Relaxed structures from a DFT study of these cases:
- an O vacancy with added N near the interface of amorphous HfO2 on amorphous In3GaZn2O8
- an O vacancy near the interface of amorphous HfO2 on amorphous In3GaZn2O8

They can include metastable forms and reference structures, such as a clean host or a free molecule. Learned potentials proposed many of the starting structures, and made any amorphous part.

A periodic cell (Ga10Hf40In30NO159Zn20, net moment 1 μB), relaxed in r2SCAN:
260
Lattice="11 0 0 0 11 0 0 0 26.6804" pbc="T T T"
O 4.323 5.705 0.328
In 1.725 9.242 0.269
O 5.066 10.97 0.513
Ga 0.83 4.067 0.735
O 3.468 8.233 0.736
In 9.614 1.815 0.942
O 10.506 5.376 0.909
Zn 5.069 1.846 1.058
O 0.405 7.76 1.124
O 6.969 5.267 1.445
Zn 6.906 7.38 1.425
O 7.434 9.619 1.473
O 8.853 7.311 1.585
In 9.634 9.361 1.805
O 0.548 2.604 1.89
O 0.726 10.177 1.924
In 1.856 0.941 2.048
O 1.924 5 2.033
In 4.853 9.48 1.976
In 3.659 6.467 2.114
Zn 7.237 0.368 2.294
In 8.863 5.245 2.327
O 3.557 2.153 2.38
Ga 0.732 6.44 2.407
O 9.247 0.384 2.478
Zn 5.914 4.075 2.495
O 6.358 2.209 2.572
O 9.097 3.174 2.757
O 5.386 7.574 2.762
O 3.157 10.409 2.981
Zn 3.01 3.755 3.32
O 2.125 7.298 3.317
O 4.571 4.987 3.503
O 5.832 10.637 3.562
O 10.526 5.851 3.671
Zn 4.364 0.894 3.759
In 1.589 9.22 3.759
In 10.957 3.436 3.932
O 10.302 9.065 3.903
Zn 7.743 2.369 3.985
O 0.752 1.295 4.167
O 7.897 5.6 4.233
In 10.019 0.131 4.501
In 5.796 6.554 4.652
In 9.272 7.354 4.697
O 1.869 3.752 4.913
O 7.301 8.048 4.918
O 8.066 0.641 4.977
O 3.683 1.464 5.424
In 6.688 9.908 5.365
O 7.104 3.03 5.71
O 9.82 3.687 5.654
Ga 8.082 4.626 5.846
O 3.917 6.905 5.775
O 1.894 9.181 5.829
In 1.677 1.603 6.065
In 2.695 5.237 6.193
O 6.285 5.409 6.331
O 4.774 9.735 6.42
O 10.809 0.234 6.492
O 9.914 8.049 6.551
Ga 3.414 8.457 6.612
Ga 4.294 0.477 6.863
Zn 5.508 3.518 6.851
Zn 0.306 9.326 6.925
In 7.705 1.36 7.002
O 1.055 5.657 7.346
O 7.561 10.277 7.25
O 8.812 5.43 7.407
O 5.644 1.543 7.482
O 3.806 4.121 7.512
In 10.581 4.172 7.624
O 2.703 0.535 7.775
O 0.927 2.511 7.889
Ga 9.114 7.2 7.93
O 9.056 2.416 8.144
Zn 6.398 6.068 8.093
O 2.954 8.17 8.442
In 10.577 0.909 8.467
O 7.458 7.599 8.63
O 6.361 4.059 8.793
Zn 1.433 6.682 8.925
O 0.481 9.904 8.857
In 6.886 9.633 9.105
O 10.439 7.096 9.239
Zn 2.236 2.16 9.317
In 2.683 10.092 9.364
Zn 5.536 1.329 9.483
In 4.361 4.47 9.548
O 4.809 10.466 9.581
O 7.356 0.699 9.66
In 8.098 3.581 9.725
O 5.305 6.412 9.74
O 10.097 4.368 9.775
O 4.096 2.467 9.939
O 2.693 5.658 10.145
Ga 10.843 8.833 10.258
O 8.976 9.115 10.335
O 10.367 1.106 10.492
In 3.716 7.448 10.606
O 2.264 0.613 10.678
Ga 9.787 6.073 10.768
O 1.339 7.803 10.766
O 1.617 3.071 11.104
In 6.87 7.043 11.107
O 6.314 9.037 11.079
O 8.031 5.303 11.198
N 8.875 7.877 11.246
In 8.524 0.595 11.327
In 10.597 3.074 11.579
O 3.365 9.207 11.617
Ga 4.987 10.179 11.605
O 8.452 2.721 11.661
Zn 0.804 0.42 11.898
In 3.536 1.993 11.959
In 1.996 4.913 12.031
O 3.975 4.104 12.123
O 10.955 9.68 12.078
O 5.4 0.927 12.221
O 10.829 5.327 12.154
O 5.176 6.816 12.491
In 1.426 8.352 12.838
Zn 8.07 4.239 12.911
O 8.018 10.662 13.045
O 10.725 1.529 13.121
In 9.136 8.807 13.134
Ga 4.922 5.155 13.252
O 2.514 0.98 13.511
O 2.25 6.481 13.462
O 6.376 4.163 13.744
O 5.123 9.879 13.664
O 1.165 3.902 13.882
O 10.676 7.572 13.915
O 7.644 7.684 14.031
Zn 5.784 8.052 13.952
Hf 6.32 0.415 14.23
O 9.249 4.614 14.382
Hf 0.049 5.652 14.379
Zn 3.325 10.401 14.378
Zn 9.752 0.715 14.721
Hf 1.133 2.065 14.68
O 2.241 8.776 14.758
O 4.309 5.309 15.014
O 5.178 1.946 15.052
O 8.041 0.418 15.4
Hf 3.096 6.958 15.42
O 0.448 10.935 15.356
Zn 8.277 6.739 15.533
O 10.399 2.418 15.676
Hf 5.82 3.912 15.733
O 4.865 7.98 15.671
O 1.49 5.823 15.951
O 2.428 2.43 16.193
O 9.995 5.986 16.245
O 5.796 10.77 16.163
O 7.483 2.808 16.336
O 3.06 10.781 16.308
Hf 9.24 3.907 16.406
O 6.966 5.447 16.357
Hf 1.326 9.745 16.666
Hf 4.322 1.246 16.837
O 7.62 7.95 17.036
Hf 5.785 8.936 17.193
Hf 7.772 0.935 17.326
O 4.679 3.407 17.314
O 2.479 7.83 17.327
O 10.778 8.305 17.38
O 0.082 4.107 17.604
Hf 0.606 6.432 17.702
O 9.465 10.692 17.651
Hf 1.964 3.329 17.901
O 8.598 4.65 18.205
O 5.921 1.283 18.304
O 9.194 2.07 18.279
Hf 7.06 6.028 18.332
Hf 9.011 8.819 18.331
O 5.282 7.388 18.415
O 4.469 9.898 18.523
O 7.203 10.04 18.51
O 1.263 10.674 18.474
O 3.332 1.907 18.658
O 2.154 5.165 18.746
O 0.858 2.134 19.117
Hf 10.455 0.56 19.241
O 5.954 4.83 19.333
Hf 5.219 3.012 19.43
Hf 10.01 3.671 19.441
Hf 3.567 8.145 19.356
O 10.645 5.862 19.518
O 8.323 7.192 19.483
O 1.445 7.705 19.742
O 9.983 9.488 19.998
Hf 5.881 10.698 20.035
Hf 2.48 0.669 20.071
O 6.8 2.442 20.499
O 4.492 1.034 20.711
O 9.8 1.934 20.722
O 8.678 4.503 20.73
Hf 1.498 5.767 20.659
O 3.596 6.587 20.658
O 2.697 9.697 20.72
O 5.073 9.04 20.913
O 0.622 0.177 21.005
O 0.455 3.984 21.045
O 4.263 3.688 21.127
Hf 9.267 6.346 21.148
Hf 0.681 9.069 21.194
O 7.316 10.66 21.385
O 2.281 1.919 21.703
O 0.076 6.971 21.892
Hf 7.468 3.47 21.998
Hf 0.301 2.133 22.087
O 8.005 7.613 22.093
Hf 4.382 5.488 22.205
O 6.393 5.192 22.385
O 2.244 5.626 22.543
Hf 4.13 2.139 22.64
Hf 3.893 9.119 22.585
Hf 8.188 9.528 22.669
O 1.947 8.553 22.816
O 10.204 9.395 22.796
O 4.172 0.019 23.109
O 8.839 5.362 23.087
O 6.169 2.344 23.25
O 8.878 2.602 23.281
O 4.794 7.353 23.274
O 4.022 4.044 23.61
O 0.594 0.659 23.73
O 0.428 3.236 23.812
Hf 7.241 6.58 23.808
Hf 1.339 6.859 23.834
O 7.259 8.642 24.268
O 8.602 10.914 24.262
Hf 9.717 4.186 24.538
O 3.207 1.831 24.554
Hf 7.502 1.697 24.688
Hf 10.495 10.233 24.697
O 6.119 0.174 24.921
O 10.916 5.894 24.902
O 3.736 9.18 24.858
O 5.743 5.771 25.003
O 2.792 6.289 25.053
O 0.578 8.488 25.243
Hf 4.112 0.103 25.257
Hf 1.168 1.873 25.278
O 8.038 3.5 25.498
O 8.386 6.262 25.502
Hf 3.864 4.283 25.584
Hf 4.473 7.361 25.598
Hf 7.269 9.876 26.083
O 10.834 0.544 26.208
O 10.59 3.105 26.184
O 9.281 9.13 26.216
O 5.303 3.106 26.322
O 2.162 3.506 26.274
Zn 6.753 4.675 26.313
Hf 10.021 7.098 26.351
O 2.379 0.299 26.502
O 6.036 8.264 26.558
O 7.906 0.951 26.651

A periodic cell (Ga10Hf40In30NO159Zn20, charge +4, net moment 1 μB), relaxed in HSE06:
260
Lattice="11 0 0 0 11 0 0 0 26.6804" pbc="T T T"
O 5.265 3.382 0.017
O 4.372 5.865 0.332
In 1.741 9.263 0.253
O 5.06 0.007 0.515
Ga 0.857 4.09 0.745
O 3.506 8.334 0.749
In 9.671 1.838 0.934
O 10.546 5.415 0.939
Zn 5.023 1.819 1.099
O 0.48 7.786 1.134
O 7.074 5.396 1.425
Zn 6.959 7.466 1.385
O 7.453 9.687 1.456
O 8.918 7.396 1.593
In 9.628 9.432 1.795
In 1.91 0.963 1.914
O 0.612 2.615 1.919
O 0.709 10.23 1.906
Zn 5.787 4.108 2.03
O 1.976 5.07 1.983
In 4.849 9.551 1.985
In 3.676 6.569 2.108
Zn 7.221 0.442 2.235
In 8.921 5.304 2.345
O 3.548 2.171 2.447
Ga 0.776 6.464 2.416
O 9.254 0.441 2.479
O 6.435 2.276 2.463
O 9.193 3.252 2.788
O 5.421 7.661 2.756
O 3.114 10.448 2.974
Zn 3.049 3.851 3.283
O 4.666 5.039 3.368
O 2.161 7.342 3.361
O 5.777 10.725 3.561
O 10.55 5.968 3.688
In 1.531 9.255 3.668
Zn 4.234 0.896 3.84
Zn 7.731 2.467 3.877
O 10.284 9.14 3.94
In 0.009 3.452 3.987
O 7.995 5.673 4.271
O 0.648 1.382 4.351
In 9.958 0.181 4.508
In 5.955 6.498 4.459
In 9.311 7.418 4.714
O 1.887 4.037 4.821
O 8.018 0.693 4.935
O 7.327 8.099 4.938
In 6.637 9.943 5.305
O 3.536 1.53 5.5
O 7.084 3.106 5.622
O 9.837 3.731 5.678
O 1.781 9.3 5.745
Ga 8.112 4.661 5.858
O 3.996 6.968 6.024
In 1.535 1.269 6.229
In 2.608 5.318 6.246
O 6.275 5.452 6.252
O 4.71 9.838 6.348
Zn 5.38 3.594 6.503
Ga 3.306 8.616 6.512
O 10.652 0.085 6.578
O 9.866 7.867 6.7
Ga 4.294 0.57 6.873
In 7.643 1.468 6.882
Zn 0.241 9.203 6.973
O 7.348 10.457 7.229
O 5.593 1.742 7.453
O 3.975 4.387 7.508
O 8.761 5.29 7.498
Zn 5.442 6.636 7.519
O 1.045 5.59 7.561
In 10.564 4.062 7.652
O 2.738 0.423 7.839
O 0.821 2.336 7.947
Ga 8.757 7.069 7.894
O 9.045 2.364 8.09
O 7.056 7.661 8.277
O 2.78 8.244 8.272
In 10.335 0.67 8.578
O 0.434 9.76 8.93
Zn 1.709 6.729 8.953
In 6.893 9.655 9.05
Zn 5.418 1.345 9.443
Zn 2.114 2.088 9.379
O 4.99 6.581 9.434
In 2.685 9.976 9.403
In 4.466 4.496 9.573
O 4.898 10.455 9.647
O 7.262 1.319 9.823
In 8.102 3.297 9.752
O 10.05 4.355 9.824
O 9.169 7.216 9.78
O 8.876 10.031 9.823
O 4 2.519 9.858
O 6.618 4.649 9.967
Ga 10.334 8.888 10.186
O 2.726 5.641 10.285
In 6.915 6.737 10.376
O 10.336 1.195 10.566
O 0.581 7.377 10.561
O 2.289 0.514 10.701
Ga 10.28 5.982 10.693
O 6.356 8.736 10.938
In 3.92 7.155 11.111
O 1.609 2.952 11.187
In 8.452 0.574 11.33
O 3.221 9.03 11.419
Ga 5.082 10.003 11.545
In 10.614 3.008 11.698
Zn 0.756 0.367 11.841
O 8.539 2.843 11.8
In 3.597 1.869 11.901
O 10.884 9.554 11.953
O 4.046 3.953 12.127
In 2.089 4.747 12.085
O 5.424 0.786 12.22
O 10.904 5.155 12.228
O 8.23 6.192 12.165
O 5.44 6.567 12.414
In 1.406 8.213 12.635
N 8.365 7.401 12.677
Zn 8.091 4.166 13.105
O 2.621 6.544 13.112
O 8.09 10.598 13.09
O 10.839 1.426 13.231
Ga 4.998 4.976 13.265
O 2.613 0.947 13.52
O 5.147 9.684 13.472
In 9.62 9.199 13.695
O 10.778 7.434 13.8
Zn 5.828 7.891 13.829
O 1.305 3.92 13.938
O 6.409 4.019 13.853
O 7.836 7.529 13.952
Hf 6.266 0.336 14.234
Zn 3.357 10.279 14.331
Hf 0.029 5.55 14.411
O 9.376 4.363 14.486
O 2.253 8.691 14.547
Hf 1.31 2.109 14.63
Zn 9.739 0.784 14.883
O 4.297 5.222 14.967
O 5.22 1.879 15.124
O 10.81 10.12 15.169
Hf 3.135 6.951 15.299
O 7.926 0.437 15.461
O 4.945 7.854 15.563
Zn 8.292 6.603 15.704
O 10.646 2.232 15.784
Hf 5.802 3.86 15.83
O 1.513 5.845 15.823
O 5.505 10.563 15.959
O 2.756 10.838 16.148
O 2.524 2.449 16.19
O 10.034 5.906 16.227
O 7.531 2.829 16.403
O 6.856 5.471 16.41
Hf 9.372 3.757 16.512
Hf 1.215 9.569 16.656
Hf 4.223 1.13 16.809
O 7.671 7.984 16.932
O 2.388 7.863 17.143
Hf 5.788 8.869 17.144
Hf 7.794 0.986 17.394
O 4.627 3.375 17.379
O 10.725 8.204 17.442
O 0.192 4.109 17.607
Hf 0.659 6.376 17.685
O 9.43 10.711 17.712
Hf 2.075 3.316 17.923
O 5.909 1.217 18.225
O 9.306 2.134 18.203
O 8.67 4.675 18.175
Hf 7.057 5.967 18.392
O 5.296 7.355 18.381
Hf 8.992 8.81 18.367
O 4.446 9.872 18.429
O 7.154 9.998 18.427
O 1.203 10.61 18.4
O 3.352 1.805 18.631
O 2.215 5.181 18.711
O 0.939 2.119 19.122
Hf 10.509 0.562 19.23
O 6.003 4.74 19.365
Hf 3.65 8.144 19.436
Hf 5.23 2.926 19.45
Hf 10.096 3.7 19.476
O 10.708 5.866 19.513
O 8.318 7.183 19.472
O 1.551 7.701 19.714
O 10.008 9.466 20.006
Hf 5.879 10.663 19.988
Hf 2.495 0.668 20.098
O 6.866 2.367 20.426
O 4.527 1.026 20.685
O 9.853 1.96 20.687
O 8.721 4.519 20.717
Hf 1.571 5.782 20.661
O 3.661 6.541 20.673
O 2.717 9.712 20.725
O 5.051 9.005 20.85
O 0.641 0.176 20.989
O 0.527 3.99 21.032
Hf 9.319 6.361 21.149
O 4.347 3.661 21.17
Hf 0.715 9.06 21.183
O 7.328 10.593 21.299
O 2.323 1.909 21.716
Hf 7.481 3.45 21.933
O 0.148 6.981 21.86
Hf 0.336 2.14 22.087
O 8.049 7.63 22.063
Hf 4.436 5.478 22.262
O 6.457 5.197 22.384
O 2.292 5.621 22.553
Hf 3.913 9.13 22.602
Hf 8.25 9.539 22.625
Hf 4.175 2.14 22.672
O 1.986 8.552 22.808
O 10.263 9.397 22.788
O 4.236 0.025 23.105
O 8.926 5.431 23.069
O 6.228 2.334 23.216
O 8.919 2.648 23.221
O 4.839 7.385 23.254
O 0.636 0.689 23.714
O 4.1 4.036 23.677
O 0.453 3.256 23.806
Hf 7.303 6.61 23.778
Hf 1.388 6.862 23.836
O 7.337 8.67 24.235
O 8.659 10.93 24.211
Hf 9.753 4.231 24.521
Hf 7.591 1.706 24.636
O 3.261 1.821 24.581
Hf 10.55 10.256 24.678
O 3.741 9.198 24.832
O 6.164 0.228 24.94
O 10.972 5.918 24.923
O 5.789 5.832 24.989
O 2.858 6.305 25.048
O 0.623 8.51 25.244
Hf 4.155 0.103 25.255
Hf 1.204 1.921 25.254
O 8.054 3.521 25.436
O 8.449 6.269 25.491
Hf 3.881 4.4 25.639
Hf 4.536 7.426 25.592
Hf 7.346 9.916 26.048
O 10.888 0.589 26.181
O 10.62 3.149 26.198
O 9.344 9.171 26.215
O 2.194 3.538 26.272
Zn 6.924 4.834 26.262
Hf 10.082 7.132 26.372
O 2.412 0.306 26.515
O 6.091 8.337 26.517
O 8 0.978 26.599

A periodic cell (Ga10Hf40In30NO159Zn20, charge +3, net moment 2 μB), relaxed in HSE06:
260
Lattice="11 0 0 0 11 0 0 0 26.6804" pbc="T T T"
O 4.365 5.772 0.331
In 1.736 9.241 0.251
O 5.042 0.036 0.541
Ga 0.86 4.069 0.736
O 3.49 8.285 0.744
In 9.68 1.815 0.931
O 10.548 5.398 0.934
Zn 5.063 1.894 1.071
O 0.441 7.79 1.148
O 7.038 5.325 1.448
Zn 6.943 7.429 1.407
O 7.449 9.655 1.461
O 8.894 7.358 1.631
In 9.639 9.404 1.787
In 1.929 0.951 1.897
O 0.608 2.598 1.906
O 0.73 10.22 1.918
O 1.969 5.038 1.997
In 4.87 9.522 1.955
In 3.691 6.527 2.098
Zn 7.231 0.444 2.19
In 8.91 5.274 2.34
O 3.565 2.181 2.416
Zn 5.905 4.128 2.388
Ga 0.776 6.45 2.399
O 9.252 0.415 2.465
O 6.414 2.285 2.543
O 9.177 3.232 2.829
O 5.408 7.63 2.771
O 3.137 10.43 2.959
Zn 3.032 3.821 3.296
O 2.168 7.313 3.339
O 4.626 5.053 3.487
O 5.81 10.71 3.54
O 10.556 5.922 3.665
In 1.572 9.23 3.679
Zn 4.287 0.896 3.785
O 10.308 9.129 3.928
Zn 7.74 2.444 3.977
In 0.006 3.5 3.977
O 0.616 1.424 4.306
O 7.97 5.646 4.286
In 9.973 0.173 4.479
In 5.907 6.547 4.579
In 9.287 7.401 4.641
O 1.907 3.966 4.869
O 7.324 8.109 4.899
O 8.055 0.706 4.959
In 6.667 9.964 5.288
O 3.534 1.407 5.446
O 9.908 3.887 5.708
O 7.184 3.102 5.753
O 1.824 9.179 5.766
Ga 8.146 4.685 5.927
O 4.108 6.941 6.038
In 1.569 1.345 6.137
In 2.751 5.281 6.217
O 6.382 5.497 6.35
O 10.714 0.112 6.544
O 4.779 9.764 6.462
O 9.864 7.846 6.596
Ga 3.357 8.547 6.566
Ga 4.249 0.504 6.877
Zn 0.217 9.204 6.914
In 7.708 1.394 6.979
Zn 5.634 3.591 6.96
O 7.508 10.324 7.171
O 5.63 1.55 7.381
O 1.178 5.704 7.487
In 10.735 4.191 7.593
O 3.996 4.391 7.572
O 8.76 5.303 7.661
Zn 5.639 6.525 7.744
O 2.65 0.401 7.778
O 0.913 2.417 7.877
Ga 8.82 7.156 7.9
O 9.084 2.385 8.134
O 2.924 8.213 8.364
In 10.503 0.85 8.505
O 7.155 7.739 8.466
O 0.367 9.784 8.888
In 6.528 9.754 8.889
O 6.351 3.584 9.023
Zn 1.797 6.688 9.001
Zn 2.18 2.057 9.329
Zn 5.667 1.592 9.421
In 2.672 10.007 9.397
In 8.273 3.861 9.536
O 7.301 0.591 9.639
O 9.627 7.344 9.555
O 4.722 10.614 9.611
In 4.437 4.381 9.662
O 10.372 4.363 9.704
O 5.409 6.241 9.668
O 4 2.402 9.88
O 2.903 5.737 10.312
Ga 10.701 8.765 10.252
O 10.293 1.047 10.521
O 2.189 0.525 10.681
Ga 10.254 5.959 10.713
In 7.099 7.028 10.692
O 0.795 7.281 10.708
O 8.739 9.513 10.68
O 5.942 8.749 10.79
O 1.692 3.024 11.13
In 4.147 7.263 11.06
O 8.372 5.53 11.163
In 8.34 0.831 11.347
O 3.204 9.051 11.437
O 8.531 2.916 11.486
In 10.67 2.982 11.545
Ga 4.929 10.151 11.535
N 8.475 8.683 11.572
Zn 0.729 0.329 11.893
In 3.546 1.907 11.905
O 0.018 9.516 11.999
O 4.127 4.019 12.072
In 2.136 4.824 12.081
O 5.41 0.873 12.185
O 10.956 5.085 12.206
O 5.623 6.652 12.478
In 1.51 8.194 12.699
Zn 8.144 4.301 12.852
O 10.825 1.526 13.142
Ga 5.071 5.048 13.245
O 2.76 6.553 13.173
O 8.127 10.986 13.17
O 2.58 0.943 13.514
O 5.144 9.751 13.455
O 10.804 7.355 13.696
O 6.507 4.062 13.758
In 9.562 9.078 13.759
O 1.36 3.918 13.937
Zn 6.029 8.021 13.917
Hf 6.266 0.358 14.243
O 7.916 7.958 14.229
O 9.328 4.383 14.385
Hf 0.015 5.51 14.376
Zn 3.383 10.293 14.398
Hf 1.256 2.107 14.621
O 2.26 8.699 14.632
Zn 9.612 0.767 14.758
O 4.365 5.22 14.954
O 5.212 1.91 15.063
O 10.794 10.138 15.122
Hf 3.172 6.931 15.314
O 7.862 0.297 15.57
Zn 8.284 6.737 15.627
O 4.949 7.879 15.569
O 10.538 2.23 15.701
Hf 5.858 3.86 15.748
O 1.506 5.859 15.813
O 5.396 10.586 15.961
O 2.482 2.494 16.18
O 10.004 5.902 16.19
O 2.689 10.905 16.165
O 6.971 5.423 16.348
O 7.536 2.771 16.357
Hf 9.306 3.79 16.447
Hf 1.194 9.578 16.628
Hf 4.213 1.196 16.78
O 7.593 7.888 17.113
O 2.365 7.871 17.184
Hf 5.756 8.886 17.161
O 4.699 3.344 17.305
Hf 7.787 0.964 17.429
O 10.683 8.201 17.427
O 0.141 4.094 17.567
Hf 0.614 6.369 17.644
O 9.424 10.68 17.744
Hf 2.011 3.321 17.914
O 5.885 1.212 18.227
O 9.297 2.115 18.216
O 8.648 4.649 18.176
Hf 7.076 5.987 18.334
O 5.218 7.354 18.353
Hf 8.968 8.795 18.401
O 1.19 10.601 18.413
O 4.416 9.874 18.46
O 7.138 10.008 18.452
O 3.338 1.855 18.624
O 2.173 5.181 18.691
O 0.907 2.111 19.117
Hf 10.491 0.548 19.239
O 5.971 4.766 19.299
Hf 5.231 2.951 19.406
Hf 3.596 8.138 19.403
Hf 10.059 3.683 19.454
O 10.682 5.851 19.502
O 8.304 7.152 19.518
O 1.506 7.706 19.739
O 9.98 9.45 20.042
Hf 5.848 10.653 19.999
Hf 2.481 0.655 20.06
O 6.843 2.376 20.423
Hf 1.537 5.777 20.644
O 3.624 6.531 20.647
O 4.498 1.015 20.678
O 9.83 1.947 20.701
O 8.709 4.492 20.729
O 2.696 9.707 20.733
O 5.029 8.988 20.856
O 0.631 0.171 20.99
O 0.507 3.979 21.021
O 4.337 3.655 21.137
Hf 9.297 6.337 21.155
Hf 0.696 9.056 21.193
O 7.29 10.581 21.332
O 2.308 1.899 21.689
Hf 7.462 3.434 21.942
O 0.12 6.967 21.873
Hf 0.33 2.132 22.067
O 8.041 7.612 22.098
Hf 4.416 5.468 22.215
O 6.436 5.181 22.383
O 2.273 5.619 22.538
Hf 4.154 2.125 22.637
Hf 3.897 9.119 22.595
Hf 8.215 9.525 22.651
O 1.966 8.548 22.823
O 10.229 9.391 22.807
O 4.229 0.013 23.105
O 8.895 5.396 23.085
O 6.199 2.32 23.225
O 8.873 2.626 23.257
O 4.805 7.363 23.258
O 4.056 4.028 23.624
O 0.608 0.669 23.712
O 0.429 3.236 23.799
Hf 7.288 6.58 23.796
Hf 1.37 6.847 23.824
O 7.301 8.644 24.261
O 8.624 10.915 24.255
O 3.221 1.805 24.546
Hf 9.73 4.205 24.529
Hf 7.538 1.71 24.671
Hf 10.526 10.241 24.682
O 3.749 9.191 24.848
O 10.955 5.9 24.918
O 6.15 0.195 24.955
O 5.774 5.806 24.996
O 2.833 6.297 25.052
Hf 1.186 1.902 25.24
Hf 4.144 0.107 25.253
O 0.603 8.493 25.252
O 8.058 3.508 25.484
O 8.431 6.266 25.509
Hf 3.876 4.342 25.589
Hf 4.512 7.39 25.583
Hf 7.326 9.884 26.056
O 10.871 0.572 26.188
O 10.617 3.132 26.197
O 9.328 9.145 26.23
O 2.192 3.507 26.27
Zn 6.803 4.718 26.303
O 5.305 3.211 26.405
Hf 10.065 7.104 26.362
O 2.397 0.287 26.504
O 6.055 8.315 26.554
O 7.959 0.97 26.652
